Relaxed structures from a DFT study of an adlayer of atomic Ti on Si-terminated C54-TiSi2(111)

They can include metastable forms and reference structures, such as a clean host or a free molecule. Learned potentials proposed many of the starting structures, and made any amorphous part.

A slab (Si48Ti48, net moment 3 μB), relaxed in rev-vdW-DF2 with the first 30 atoms held:
96
Lattice="11.8869 0 0 -3.2621 11.4608 0 0 0 22.5" pbc="T T F"
Si 0.07 2.651 6
Si 6.014 2.651 6
Si 2.945 6.471 6
Si 8.889 6.471 6
Si -0.123 10.292 6
Si 5.82 10.292 6
Si 3.042 1.896 6.934
Si 8.986 1.896 6.934
Si -0.026 5.716 6.934
Si 5.917 5.716 6.934
Si 2.849 9.536 6.934
Si 8.792 9.536 6.934
Ti 5.072 0.384 7.256
Ti 11.016 0.384 7.256
Ti 2.004 4.204 7.256
Ti 7.947 4.204 7.256
Ti -1.065 8.024 7.256
Ti 4.879 8.024 7.256
Ti -0.968 3.448 8.19
Ti 4.975 3.448 8.19
Ti 1.907 7.269 8.19
Ti 7.85 7.269 8.19
Ti -1.162 11.089 8.19
Ti 4.782 11.089 8.19
Si 1.062 1.936 8.512
Si 7.005 1.936 8.512
Si 3.937 5.757 8.512
Si 9.88 5.757 8.512
Si 0.868 9.577 8.512
Si 6.812 9.577 8.512
Si 4.022 1.173 9.432
Si 9.966 1.173 9.432
Si 0.954 4.993 9.432
Si 6.897 4.993 9.432
Si -2.115 8.813 9.432
Si 3.829 8.813 9.432
Si 2.955 3.418 9.718
Si 8.898 3.419 9.718
Si -0.113 7.239 9.718
Si 5.83 7.239 9.718
Si 2.761 11.059 9.718
Si 8.705 11.059 9.718
Si -0.076 2.703 10.727
Si 5.868 2.702 10.727
Si 2.8 6.523 10.726
Si 8.742 6.523 10.727
Si -0.27 10.343 10.727
Si 5.675 10.344 10.727
Ti 1.969 1.208 11.011
Ti 7.913 1.209 11.011
Ti -1.099 5.03 11.011
Ti 4.845 5.029 11.011
Ti 1.776 8.85 11.011
Ti 7.719 8.849 11.011
Ti 4.934 0.364 11.856
Ti 10.879 0.366 11.857
Ti 1.867 4.186 11.856
Ti 7.809 4.185 11.857
Ti -1.202 8.005 11.857
Ti 4.742 8.006 11.856
Si 4.009 2.712 12.35
Si 9.952 2.713 12.351
Si 0.941 6.533 12.351
Si 6.883 6.533 12.352
Si -2.13 10.351 12.35
Si 3.816 10.354 12.35
Si 0.663 2.088 13.289
Si 6.606 2.086 13.29
Si 3.539 5.908 13.289
Si 9.48 5.907 13.29
Si 0.469 9.726 13.29
Si 6.413 9.728 13.289
Ti 2.789 0.669 13.62
Ti 8.735 0.67 13.624
Ti -0.278 4.491 13.621
Ti 5.666 4.489 13.626
Ti 2.598 8.311 13.621
Ti 8.54 8.31 13.625
Ti 2.592 3.581 14.324
Ti 8.534 3.582 14.328
Ti -0.477 7.401 14.328
Ti 5.466 7.403 14.326
Ti 2.396 11.22 14.326
Ti 8.342 11.223 14.326
Ti 4.637 2.202 14.96
Ti 10.584 2.207 14.962
Ti 1.572 6.025 14.96
Ti 7.515 6.028 14.961
Ti -1.496 9.846 14.962
Ti 4.447 9.846 14.959
Ti 1.463 1.41 15.702
Ti 7.398 1.407 15.701
Ti 4.335 5.229 15.7
Ti 10.277 5.229 15.701
Ti 1.269 9.048 15.702
Ti 7.209 9.052 15.703

A slab (Si48Ti48, net moment 4.7 μB), relaxed in rev-vdW-DF2 with the first 30 atoms held:
96
Lattice="11.8869 0 0 -3.2621 11.4608 0 0 0 22.5" pbc="T T F"
Si 0.07 2.651 6
Si 6.014 2.651 6
Si 2.945 6.471 6
Si 8.889 6.471 6
Si -0.123 10.292 6
Si 5.82 10.292 6
Si 3.042 1.896 6.934
Si 8.986 1.896 6.934
Si -0.026 5.716 6.934
Si 5.917 5.716 6.934
Si 2.849 9.536 6.934
Si 8.792 9.536 6.934
Ti 5.072 0.384 7.256
Ti 11.016 0.384 7.256
Ti 2.004 4.204 7.256
Ti 7.947 4.204 7.256
Ti -1.065 8.024 7.256
Ti 4.879 8.024 7.256
Ti -0.968 3.448 8.19
Ti 4.975 3.448 8.19
Ti 1.907 7.269 8.19
Ti 7.85 7.269 8.19
Ti -1.162 11.089 8.19
Ti 4.782 11.089 8.19
Si 1.062 1.936 8.512
Si 7.005 1.936 8.512
Si 3.937 5.757 8.512
Si 9.88 5.757 8.512
Si 0.868 9.577 8.512
Si 6.812 9.577 8.512
Si 4.023 1.172 9.432
Si 9.966 1.172 9.432
Si 0.954 4.993 9.432
Si 6.897 4.993 9.432
Si -2.114 8.813 9.432
Si 3.829 8.813 9.432
Si 2.955 3.417 9.717
Si 8.899 3.418 9.717
Si -0.113 7.239 9.718
Si 5.83 7.238 9.717
Si 2.762 11.059 9.718
Si 8.705 11.058 9.717
Si -0.075 2.702 10.728
Si 5.869 2.703 10.726
Si 2.799 6.521 10.727
Si 8.743 6.523 10.726
Si -0.268 10.343 10.726
Si 5.675 10.342 10.728
Ti 1.97 1.208 11.011
Ti 7.913 1.208 11.01
Ti -1.099 5.028 11.01
Ti 4.845 5.028 11.011
Ti 1.776 8.848 11.011
Ti 7.72 8.848 11.012
Ti 4.936 0.364 11.857
Ti 10.88 0.363 11.857
Ti 1.868 4.183 11.856
Ti 7.811 4.184 11.856
Ti -1.201 8.005 11.857
Ti 4.742 8.003 11.856
Si 4.01 2.711 12.351
Si 9.95 2.709 12.35
Si 0.94 6.53 12.35
Si 6.886 6.531 12.351
Si 3.814 10.35 12.35
Si -2.127 10.351 12.351
Si 0.665 2.084 13.289
Si 6.608 2.087 13.29
Si 3.539 5.905 13.29
Si 9.482 5.907 13.29
Si 0.472 9.726 13.29
Si 6.413 9.725 13.289
Ti 2.793 0.668 13.624
Ti 8.733 0.666 13.622
Ti -0.278 4.487 13.619
Ti 5.668 4.49 13.623
Ti 2.598 8.307 13.621
Ti 8.54 8.309 13.623
Ti 2.593 3.579 14.328
Ti 8.535 3.579 14.329
Ti -0.476 7.398 14.326
Ti 5.468 7.401 14.327
Ti 2.401 11.222 14.326
Ti 8.342 11.22 14.328
Ti 4.642 2.205 14.96
Ti 10.585 2.204 14.959
Ti 1.572 6.023 14.96
Ti 7.516 6.025 14.962
Ti -1.496 9.842 14.959
Ti 4.448 9.845 14.961
Ti 1.461 1.406 15.703
Ti 7.407 1.407 15.703
Ti 4.335 5.227 15.703
Ti 10.282 5.226 15.701
Ti 1.27 9.046 15.7
Ti 7.209 9.047 15.703

A slab (Si48Ti52, net moment 0.8 μB), relaxed in rev-vdW-DF2 with the first 30 atoms held:
100
Lattice="11.8869 0 0 -3.2621 11.4608 0 0 0 22.5" pbc="T T F"
Si 0.07 2.651 6
Si 6.014 2.651 6
Si 2.945 6.471 6
Si 8.889 6.471 6
Si -0.123 10.292 6
Si 5.82 10.292 6
Si 3.042 1.896 6.934
Si 8.986 1.896 6.934
Si -0.026 5.716 6.934
Si 5.917 5.716 6.934
Si 2.849 9.536 6.934
Si 8.792 9.536 6.934
Ti 5.072 0.384 7.256
Ti 11.016 0.384 7.256
Ti 2.004 4.204 7.256
Ti 7.947 4.204 7.256
Ti -1.065 8.024 7.256
Ti 4.879 8.024 7.256
Ti -0.968 3.448 8.19
Ti 4.975 3.448 8.19
Ti 1.907 7.269 8.19
Ti 7.85 7.269 8.19
Ti -1.162 11.089 8.19
Ti 4.782 11.089 8.19
Si 1.062 1.936 8.512
Si 7.005 1.936 8.512
Si 3.937 5.757 8.512
Si 9.88 5.757 8.512
Si 0.868 9.577 8.512
Si 6.812 9.577 8.512
Si 4.022 1.167 9.433
Si 9.967 1.171 9.44
Si 0.952 4.996 9.431
Si 6.903 4.988 9.434
Si -2.114 8.812 9.434
Si 3.83 8.815 9.432
Si 2.952 3.41 9.71
Si 8.902 3.419 9.724
Si -0.111 7.249 9.721
Si 5.836 7.234 9.711
Si 2.769 11.066 9.72
Si 8.708 11.059 9.723
Si -0.079 2.705 10.729
Si 2.791 6.53 10.703
Si 8.74 6.511 10.729
Si -0.279 10.328 10.729
Si 5.672 10.347 10.712
Si 5.868 2.688 10.751
Ti 1.972 1.202 11.015
Ti 7.93 1.215 11.05
Ti -1.089 5.038 11.028
Ti 4.837 5.02 10.994
Ti 7.719 8.843 11.014
Ti 1.795 8.86 11.027
Ti 4.922 0.355 11.842
Ti 1.866 4.209 11.826
Ti 4.743 8.017 11.824
Ti 10.881 0.369 11.852
Ti 7.813 4.186 11.864
Ti -1.214 7.999 11.861
Si 3.965 2.679 12.347
Si 6.883 6.53 12.332
Si 9.974 2.735 12.403
Si 0.966 6.576 12.373
Si -2.108 10.355 12.392
Si 3.863 10.384 12.39
Si 3.557 5.938 13.226
Si 6.631 2.046 13.308
Si 0.695 2.103 13.252
Si 9.473 5.881 13.317
Si 0.479 9.699 13.28
Si 6.435 9.76 13.262
Ti 5.641 4.485 13.581
Ti 8.527 8.314 13.649
Ti 2.803 0.652 13.733
Ti -0.219 4.543 13.696
Ti 2.681 8.347 13.741
Ti 8.812 0.7 13.804
Ti 2.538 3.622 14.339
Ti -0.51 7.418 14.336
Ti 5.458 7.406 14.314
Ti 2.341 11.223 14.343
Ti 8.483 3.595 14.376
Ti 8.316 11.235 14.386
Ti 7.489 5.996 14.944
Ti 4.655 2.238 14.95
Ti 10.703 2.372 15.026
Ti 1.654 6.145 14.984
Ti -1.444 9.845 15.029
Ti 4.539 9.956 15.051
Ti 4.257 5.309 15.696
Ti 1.209 9.097 15.749
Ti 7.126 9.118 15.735
Ti 7.215 1.383 15.813
Ti 1.354 1.51 15.774
Ti 10.198 5.192 15.78
Ti 3.893 0.162 16.337
Ti 9.883 0.262 16.387
Ti 0.868 4.088 16.369
Ti 3.875 7.83 16.381

A slab (Si48Ti52, net moment 1.5 μB), relaxed in rev-vdW-DF2 with the first 30 atoms held:
100
Lattice="11.8869 0 0 -3.2621 11.4608 0 0 0 22.5" pbc="T T F"
Si 0.07 2.651 6
Si 6.014 2.651 6
Si 2.945 6.471 6
Si 8.889 6.471 6
Si -0.123 10.292 6
Si 5.82 10.292 6
Si 3.042 1.896 6.934
Si 8.986 1.896 6.934
Si -0.026 5.716 6.934
Si 5.917 5.716 6.934
Si 2.849 9.536 6.934
Si 8.792 9.536 6.934
Ti 5.072 0.384 7.256
Ti 11.016 0.384 7.256
Ti 2.004 4.204 7.256
Ti 7.947 4.204 7.256
Ti -1.065 8.024 7.256
Ti 4.879 8.024 7.256
Ti -0.968 3.448 8.19
Ti 4.975 3.448 8.19
Ti 1.907 7.269 8.19
Ti 7.85 7.269 8.19
Ti -1.162 11.089 8.19
Ti 4.782 11.089 8.19
Si 1.062 1.936 8.512
Si 7.005 1.936 8.512
Si 3.937 5.757 8.512
Si 9.88 5.757 8.512
Si 0.868 9.577 8.512
Si 6.812 9.577 8.512
Si 4.019 1.172 9.434
Si 9.969 1.166 9.439
Si 0.955 4.993 9.434
Si 6.897 4.99 9.431
Si -2.107 8.813 9.437
Si 3.825 8.814 9.427
Si 2.954 3.419 9.72
Si 8.904 3.412 9.716
Si -0.109 7.242 9.721
Si 5.832 7.24 9.711
Si 2.761 11.064 9.717
Si 8.718 11.062 9.727
Si -0.075 2.689 10.739
Si 5.863 2.702 10.732
Si 2.786 6.517 10.711
Si 8.748 6.521 10.722
Si -0.274 10.335 10.719
Si 5.667 10.341 10.721
Ti 1.983 1.211 11.044
Ti 7.92 1.207 11.024
Ti -1.096 5.024 11.022
Ti 4.848 5.034 11.009
Ti 7.724 8.847 11.014
Ti 1.791 8.854 11.023
Ti 4.92 0.369 11.843
Ti 7.811 4.198 11.833
Ti 4.72 8.011 11.823
Ti 10.886 0.359 11.853
Ti 1.859 4.198 11.854
Ti -1.19 8.007 11.861
Si 6.885 6.541 12.331
Si 3.992 2.715 12.377
Si 9.944 2.698 12.362
Si 0.976 6.559 12.388
Si -2.065 10.377 12.409
Si 3.819 10.362 12.376
Si 6.643 2.093 13.249
Si 6.443 9.743 13.245
Si 0.702 2.073 13.31
Si 3.53 5.924 13.255
Si 9.497 5.92 13.275
Si 0.483 9.733 13.279
Ti -0.276 4.511 13.645
Ti 8.556 8.335 13.635
Ti 8.777 0.67 13.749
Ti 5.693 4.517 13.674
Ti 2.849 0.674 13.812
Ti 2.643 8.334 13.762
Ti 2.559 3.632 14.338
Ti -0.481 7.413 14.342
Ti 5.432 7.431 14.295
Ti 2.346 11.269 14.349
Ti 8.489 3.605 14.353
Ti 8.323 11.216 14.383
Ti 7.542 6.079 14.944
Ti 4.72 2.34 14.99
Ti 10.624 2.261 14.962
Ti 1.605 6.07 15.017
Ti 4.534 9.934 15.015
Ti -1.445 9.872 15.061
Ti 4.265 5.347 15.72
Ti 10.161 5.273 15.739
Ti 7.104 9.103 15.726
Ti 1.305 1.449 15.817
Ti 7.264 1.503 15.764
Ti 1.193 9.156 15.751
Ti 9.87 0.155 16.379
Ti 3.93 0.3 16.373
Ti 6.804 4.019 16.374
Ti 3.866 7.895 16.369

A slab (Si48Ti54), relaxed in rev-vdW-DF2 with the first 30 atoms held:
102
Lattice="11.8869 0 0 -3.2621 11.4608 0 0 0 22.5" pbc="T T F"
Si 0.07 2.651 6
Si 6.014 2.651 6
Si 2.945 6.471 6
Si 8.889 6.471 6
Si -0.123 10.292 6
Si 5.82 10.292 6
Si 3.042 1.896 6.934
Si 8.986 1.896 6.934
Si -0.026 5.716 6.934
Si 5.917 5.716 6.934
Si 2.849 9.536 6.934
Si 8.792 9.536 6.934
Ti 5.072 0.384 7.256
Ti 11.016 0.384 7.256
Ti 2.004 4.204 7.256
Ti 7.947 4.204 7.256
Ti -1.065 8.024 7.256
Ti 4.879 8.024 7.256
Ti -0.968 3.448 8.19
Ti 4.975 3.448 8.19
Ti 1.907 7.269 8.19
Ti 7.85 7.269 8.19
Ti -1.162 11.089 8.19
Ti 4.782 11.089 8.19
Si 1.062 1.936 8.512
Si 7.005 1.936 8.512
Si 3.937 5.757 8.512
Si 9.88 5.757 8.512
Si 0.868 9.577 8.512
Si 6.812 9.577 8.512
Si 4.024 1.172 9.434
Si 9.967 1.172 9.433
Si 0.955 4.992 9.433
Si 6.898 4.992 9.433
Si -2.114 8.812 9.433
Si 3.83 8.812 9.433
Si 2.961 3.42 9.72
Si 8.904 3.42 9.72
Si -0.108 7.24 9.72
Si 5.836 7.24 9.72
Si 2.767 11.06 9.72
Si 8.711 11.06 9.72
Si -0.078 2.694 10.722
Si 5.866 2.695 10.722
Si 2.797 6.514 10.721
Si 8.741 6.515 10.722
Si -0.271 10.335 10.722
Si 5.672 10.335 10.722
Ti 1.983 1.206 11.026
Ti 7.927 1.206 11.027
Ti -1.085 5.026 11.026
Ti 4.858 5.026 11.026
Ti 1.79 8.846 11.026
Ti 7.733 8.846 11.027
Ti 4.929 0.377 11.842
Ti 10.871 0.377 11.841
Ti 1.86 4.197 11.841
Ti 7.803 4.198 11.842
Ti -1.209 8.018 11.842
Ti 4.734 8.018 11.841
Si 4.022 2.736 12.378
Si 9.965 2.736 12.379
Si 0.954 6.557 12.379
Si 6.897 6.556 12.378
Si -2.116 10.376 12.377
Si 3.828 10.377 12.379
Si 0.715 2.08 13.246
Si 6.659 2.08 13.247
Si 3.59 5.9 13.246
Si 9.534 5.9 13.247
Si 0.522 9.72 13.247
Si 6.465 9.721 13.247
Ti 2.869 0.687 13.78
Ti 8.813 0.686 13.783
Ti -0.2 4.507 13.781
Ti 5.744 4.507 13.781
Ti 2.676 8.327 13.782
Ti 8.62 8.327 13.782
Ti 2.541 3.619 14.366
Ti 8.483 3.619 14.367
Ti -0.528 7.44 14.367
Ti 5.416 7.44 14.366
Ti 2.346 11.26 14.368
Ti 8.291 11.26 14.366
Ti 4.741 2.315 15.004
Ti 10.686 2.315 15.006
Ti 1.673 6.135 15.005
Ti 7.616 6.135 15.004
Ti -1.395 9.956 15.004
Ti 4.549 9.955 15.006
Ti 1.313 1.521 15.767
Ti 7.256 1.522 15.768
Ti 4.188 5.341 15.767
Ti 10.131 5.342 15.768
Ti 1.119 9.161 15.768
Ti 7.063 9.162 15.767
Ti 4.026 0.298 16.435
Ti 9.975 0.299 16.435
Ti 0.961 4.118 16.435
Ti 6.903 4.119 16.435
Ti -2.107 7.941 16.436
Ti 3.838 7.938 16.435

A slab (Si48Ti54), relaxed in rev-vdW-DF2 with the first 30 atoms held:
102
Lattice="11.8869 0 0 -3.2621 11.4608 0 0 0 22.5" pbc="T T F"
Si 0.07 2.651 6
Si 6.014 2.651 6
Si 2.945 6.471 6
Si 8.889 6.471 6
Si -0.123 10.292 6
Si 5.82 10.292 6
Si 3.042 1.896 6.934
Si 8.986 1.896 6.934
Si -0.026 5.716 6.934
Si 5.917 5.716 6.934
Si 2.849 9.536 6.934
Si 8.792 9.536 6.934
Ti 5.072 0.384 7.256
Ti 11.016 0.384 7.256
Ti 2.004 4.204 7.256
Ti 7.947 4.204 7.256
Ti -1.065 8.024 7.256
Ti 4.879 8.024 7.256
Ti -0.968 3.448 8.19
Ti 4.975 3.448 8.19
Ti 1.907 7.269 8.19
Ti 7.85 7.269 8.19
Ti -1.162 11.089 8.19
Ti 4.782 11.089 8.19
Si 1.062 1.936 8.512
Si 7.005 1.936 8.512
Si 3.937 5.757 8.512
Si 9.88 5.757 8.512
Si 0.868 9.577 8.512
Si 6.812 9.577 8.512
Si 4.045 1.156 9.426
Si 9.988 1.155 9.426
Si 0.976 4.976 9.426
Si 6.919 4.976 9.426
Si -2.093 8.796 9.426
Si 3.851 8.796 9.426
Si 2.923 3.401 9.717
Si 8.866 3.401 9.717
Si -0.146 7.222 9.717
Si 5.798 7.221 9.717
Si 2.729 11.041 9.717
Si 8.673 11.042 9.717
Si -0.032 2.649 10.815
Si 5.91 2.648 10.814
Si 2.842 6.469 10.813
Si 8.786 6.469 10.815
Si -0.227 10.289 10.814
Si 5.717 10.289 10.814
Ti 1.992 1.133 10.865
Ti 7.934 1.133 10.864
Ti -1.077 4.953 10.864
Ti 4.866 4.953 10.865
Ti 1.798 8.774 10.865
Ti 7.741 8.773 10.864
Ti 4.935 0.365 11.95
Ti 10.878 0.365 11.95
Ti 1.867 4.186 11.95
Ti 7.809 4.185 11.95
Ti -1.202 8.006 11.95
Ti 4.741 8.005 11.95
Si 3.941 2.731 12.342
Si 9.884 2.732 12.339
Si 0.874 6.552 12.342
Si 6.817 6.552 12.341
Si -2.196 10.373 12.341
Si 3.748 10.371 12.342
Ti 2.189 1.226 13.483
Ti 8.136 1.225 13.481
Ti -0.879 5.046 13.48
Ti 5.068 5.045 13.483
Ti 1.997 8.865 13.483
Ti 7.94 8.866 13.481
Si 6.519 3.048 14.021
Si 0.575 3.053 14.02
Si 3.45 6.869 14.02
Si 9.394 6.871 14.019
Si 0.382 10.692 14.02
Si 6.324 10.689 14.019
Ti 3.038 3.777 14.683
Ti 8.982 3.774 14.682
Ti -0.031 7.597 14.684
Ti 5.913 7.595 14.683
Ti -3.101 11.415 14.684
Ti 2.846 11.417 14.683
Ti 4.418 1.71 14.914
Ti 10.363 1.71 14.913
Ti 1.348 5.53 14.915
Ti 7.295 5.53 14.914
Ti 4.225 9.348 14.914
Ti -1.718 9.353 14.913
Ti 1.677 2.125 16.151
Ti 7.625 2.121 16.151
Ti 5.32 3.749 16.229
Ti -0.626 3.751 16.229
Ti -1.391 5.942 16.151
Ti 4.553 5.943 16.151
Ti 2.249 7.57 16.228
Ti 8.197 7.57 16.227
Ti 1.485 9.766 16.151
Ti 7.427 9.762 16.151
Ti -0.819 11.391 16.229
Ti 5.126 11.391 16.227
